Relaxed crystal structures

Rb2NaTaSe4 (Fddd), relaxed in r2SCAN+rVV10:
{"group": "Fddd", "origin": 2, "cell": {"a": 6.521, "b": 13.638, "c": 24.881}, "sites": [["Rb", "16g", 0.125, 0.125, 0.3043], ["Na", "8a", 0.125, 0.125, 0.125], ["Ta", "8b", 0.125, 0.125, 0.625], ["Se", "32h", 0.0836, 0.2705, 0.8195]]}

Rb2LiNbSe4 (Fddd), relaxed in r2SCAN+rVV10:
{"group": "Fddd", "origin": 2, "cell": {"a": 6.035, "b": 13.638, "c": 24.532}, "sites": [["Rb", "16g", 0.125, 0.125, 0.3026], ["Li", "8a", 0.125, 0.125, 0.125], ["Nb", "8b", 0.125, 0.125, 0.625], ["Se", "32h", 0.1104, 0.273, 0.82]]}

Rb2LiVS4 (Fddd), relaxed in r2SCAN+rVV10:
{"group": "Fddd", "origin": 2, "cell": {"a": 5.786, "b": 13.011, "c": 23.057}, "sites": [["Rb", "16g", 0.125, 0.125, 0.4463], ["Li", "8a", 0.125, 0.125, 0.125], ["V", "8b", 0.125, 0.125, 0.625], ["S", "32h", 0.0923, 0.28, 0.9283]]}
